Relaxed structures from a DFT study of AlHCl2 adsorbed on Cu(111)

They can include metastable forms and reference structures, such as a clean host or a free molecule. Learned potentials proposed many of the starting structures, and made any amorphous part.

A slab (AlCl2Cu64H), relaxed in rev-vdW-DF2 with the first 32 atoms held:
68
Lattice="10.2041 0 0 -5.102 8.837 0 0 0 22.5" pbc="T T F"
Cu 1.276 0.736 6
Cu 3.826 0.736 6
Cu 6.378 0.736 6
Cu 8.929 0.736 6
Cu 0 2.946 6
Cu 2.551 2.946 6
Cu 5.102 2.946 6
Cu 7.653 2.946 6
Cu -1.276 5.155 6
Cu 1.275 5.155 6
Cu 3.826 5.155 6
Cu 6.378 5.155 6
Cu -2.551 7.364 6
Cu 0 7.364 6
Cu 2.551 7.364 6
Cu 5.102 7.364 6
Cu 0 0 8.083
Cu 2.551 0 8.083
Cu 5.102 0 8.083
Cu 7.653 0 8.083
Cu -1.276 2.209 8.083
Cu 1.275 2.209 8.083
Cu 3.826 2.209 8.083
Cu 6.378 2.209 8.083
Cu -2.551 4.418 8.083
Cu 0 4.418 8.083
Cu 2.551 4.418 8.083
Cu 5.102 4.418 8.083
Cu -3.827 6.628 8.083
Cu -1.276 6.628 8.083
Cu 1.276 6.628 8.083
Cu 3.826 6.628 8.083
Cu 5.068 1.496 10.142
Cu 7.619 1.496 10.143
Cu -1.313 3.7 10.138
Cu 1.242 3.699 10.145
Cu 3.792 3.7 10.149
Cu -0.035 5.913 10.149
Cu 5.067 5.902 10.13
Cu 1.24 8.124 10.148
Cu 3.794 8.123 10.127
Cu -0.026 1.483 10.164
Cu 2.504 1.484 10.174
Cu 6.341 3.707 10.151
Cu -2.588 5.92 10.157
Cu 2.522 5.913 10.151
Cu -3.839 8.127 10.178
Cu -1.316 8.117 10.156
Cu 3.806 0.783 12.189
Cu 6.336 0.767 12.209
Cu 8.86 0.756 12.197
Cu -0.05 2.985 12.191
Cu 2.511 2.986 12.202
Cu 5.057 2.975 12.213
Cu 7.603 2.974 12.203
Cu -1.303 5.151 12.194
Cu 1.24 5.178 12.21
Cu 3.774 5.177 12.218
Cu 6.312 5.177 12.215
Cu -0.015 7.389 12.203
Cu 2.508 7.389 12.207
Cu 5.029 7.372 12.163
Cu 1.208 0.786 12.297
Cu -2.538 7.367 12.261
H -2.168 7.348 13.841
Al -3.893 7.529 14.267
Cl 1.098 0.801 14.864
Cl 5.771 6.152 15.776

A slab (AlCl2Cu64H), relaxed in rev-vdW-DF2 with the first 32 atoms held:
68
Lattice="10.2041 0 0 -5.102 8.837 0 0 0 22.5" pbc="T T F"
Cu 1.276 0.736 6
Cu 3.826 0.736 6
Cu 6.378 0.736 6
Cu 8.929 0.736 6
Cu 0 2.946 6
Cu 2.551 2.946 6
Cu 5.102 2.946 6
Cu 7.653 2.946 6
Cu -1.276 5.155 6
Cu 1.275 5.155 6
Cu 3.826 5.155 6
Cu 6.378 5.155 6
Cu -2.551 7.364 6
Cu 0 7.364 6
Cu 2.551 7.364 6
Cu 5.102 7.364 6
Cu 0 0 8.083
Cu 2.551 0 8.083
Cu 5.102 0 8.083
Cu 7.653 0 8.083
Cu -1.276 2.209 8.083
Cu 1.275 2.209 8.083
Cu 3.826 2.209 8.083
Cu 6.378 2.209 8.083
Cu -2.551 4.418 8.083
Cu 0 4.418 8.083
Cu 2.551 4.418 8.083
Cu 5.102 4.418 8.083
Cu -3.827 6.628 8.083
Cu -1.276 6.628 8.083
Cu 1.276 6.628 8.083
Cu 3.826 6.628 8.083
Cu 2.522 1.511 10.145
Cu 3.786 3.701 10.15
Cu 6.344 3.706 10.139
Cu -2.587 5.912 10.142
Cu -0.035 5.909 10.143
Cu 2.52 5.907 10.147
Cu 5.067 5.909 10.143
Cu -3.865 8.113 10.129
Cu -1.317 8.121 10.147
Cu 1.241 8.118 10.15
Cu 3.797 8.12 10.149
Cu -0.039 1.506 10.152
Cu 5.06 1.492 10.158
Cu 7.618 1.491 10.152
Cu -1.297 3.694 10.167
Cu 1.242 3.689 10.187
Cu 1.229 0.734 12.157
Cu 3.778 0.741 12.216
Cu 8.875 0.742 12.2
Cu 6.33 0.755 12.211
Cu 5.09 2.972 12.196
Cu 7.593 2.967 12.196
Cu -1.327 5.194 12.192
Cu 1.226 5.214 12.187
Cu 3.793 5.202 12.202
Cu 6.334 5.185 12.204
Cu -2.603 7.383 12.21
Cu -0.048 7.393 12.208
Cu 2.507 7.393 12.213
Cu 5.056 7.385 12.21
Cu -0.075 2.962 12.297
Cu 2.558 2.995 12.257
H 2.783 3.293 13.836
Al 1.691 1.945 14.262
Cl -0.142 2.972 14.884
Cl 2.559 0.719 15.749

A slab (AlCl2Cu64H), relaxed in rev-vdW-DF2 with the first 32 atoms held:
68
Lattice="10.2041 0 0 -5.102 8.837 0 0 0 22.5" pbc="T T F"
Cu 1.276 0.736 6
Cu 3.826 0.736 6
Cu 6.378 0.736 6
Cu 8.929 0.736 6
Cu 0 2.946 6
Cu 2.551 2.946 6
Cu 5.102 2.946 6
Cu 7.653 2.946 6
Cu -1.276 5.155 6
Cu 1.275 5.155 6
Cu 3.826 5.155 6
Cu 6.378 5.155 6
Cu -2.551 7.364 6
Cu 0 7.364 6
Cu 2.551 7.364 6
Cu 5.102 7.364 6
Cu 0 0 8.083
Cu 2.551 0 8.083
Cu 5.102 0 8.083
Cu 7.653 0 8.083
Cu -1.276 2.209 8.083
Cu 1.275 2.209 8.083
Cu 3.826 2.209 8.083
Cu 6.378 2.209 8.083
Cu -2.551 4.418 8.083
Cu 0 4.418 8.083
Cu 2.551 4.418 8.083
Cu 5.102 4.418 8.083
Cu -3.827 6.628 8.083
Cu -1.276 6.628 8.083
Cu 1.276 6.628 8.083
Cu 3.826 6.628 8.083
Cu -0.036 1.494 10.143
Cu 2.517 1.494 10.141
Cu -1.307 3.7 10.14
Cu 1.242 3.707 10.147
Cu 3.793 3.701 10.148
Cu 2.518 5.908 10.13
Cu 5.067 5.914 10.149
Cu -3.857 8.123 10.147
Cu 3.797 8.125 10.129
Cu 5.082 1.483 10.174
Cu 7.614 1.486 10.164
Cu 6.346 3.698 10.15
Cu -2.579 5.912 10.153
Cu -0.033 5.918 10.159
Cu -1.299 8.114 10.162
Cu 1.218 8.128 10.179
Cu 1.231 0.767 12.207
Cu 3.761 0.782 12.188
Cu 8.912 0.76 12.205
Cu -0.038 2.973 12.204
Cu 2.508 2.974 12.207
Cu 5.057 2.988 12.2
Cu 7.619 2.982 12.198
Cu -1.333 5.153 12.198
Cu 1.257 5.168 12.211
Cu 3.79 5.181 12.213
Cu 6.329 5.18 12.211
Cu -2.62 7.385 12.206
Cu 2.538 7.384 12.162
Cu 5.06 7.391 12.208
Cu 6.355 0.785 12.293
Cu -0.09 7.362 12.271
H -0.427 7.278 13.858
Al 1.274 7.616 14.271
Cl 6.365 0.879 14.89
Cl 1.948 6.264 15.749

A slab (AlCl2Cu64H), relaxed in rev-vdW-DF2 with the first 32 atoms held:
68
Lattice="10.2041 0 0 -5.102 8.837 0 0 0 22.5" pbc="T T F"
Cu 1.276 0.736 6
Cu 3.826 0.736 6
Cu 6.378 0.736 6
Cu 8.929 0.736 6
Cu 0 2.946 6
Cu 2.551 2.946 6
Cu 5.102 2.946 6
Cu 7.653 2.946 6
Cu -1.276 5.155 6
Cu 1.275 5.155 6
Cu 3.826 5.155 6
Cu 6.378 5.155 6
Cu -2.551 7.364 6
Cu 0 7.364 6
Cu 2.551 7.364 6
Cu 5.102 7.364 6
Cu 0 0 8.083
Cu 2.551 0 8.083
Cu 5.102 0 8.083
Cu 7.653 0 8.083
Cu -1.276 2.209 8.083
Cu 1.275 2.209 8.083
Cu 3.826 2.209 8.083
Cu 6.378 2.209 8.083
Cu -2.551 4.418 8.083
Cu 0 4.418 8.083
Cu 2.551 4.418 8.083
Cu 5.102 4.418 8.083
Cu -3.827 6.628 8.083
Cu -1.276 6.628 8.083
Cu 1.276 6.628 8.083
Cu 3.826 6.628 8.083
Cu -0.039 1.493 10.128
Cu 2.521 1.5 10.131
Cu 5.067 1.493 10.145
Cu -1.311 3.703 10.15
Cu 3.795 3.704 10.144
Cu 6.343 3.7 10.143
Cu -0.033 5.913 10.148
Cu 2.521 5.911 10.15
Cu 1.24 8.125 10.139
Cu 7.624 1.49 10.15
Cu 1.242 3.697 10.152
Cu -2.587 5.928 10.173
Cu 5.064 5.918 10.154
Cu -3.867 8.101 10.174
Cu -1.324 8.121 10.164
Cu 3.8 8.117 10.155
Cu 1.236 0.795 12.157
Cu 3.79 0.786 12.198
Cu 6.338 0.766 12.202
Cu 8.893 0.783 12.217
Cu -0.04 2.977 12.211
Cu 2.509 2.976 12.213
Cu 5.059 2.97 12.209
Cu 7.612 2.97 12.209
Cu -1.307 5.17 12.199
Cu 1.23 5.174 12.213
Cu 3.766 5.159 12.205
Cu 6.339 5.151 12.187
Cu -0.03 7.391 12.194
Cu 2.474 7.387 12.193
Cu -2.568 7.397 12.297
Cu 5.012 7.357 12.255
H 4.782 7.062 13.833
Al -4.369 8.44 14.259
Cl -2.509 7.462 14.885
Cl -0.179 0.793 15.75
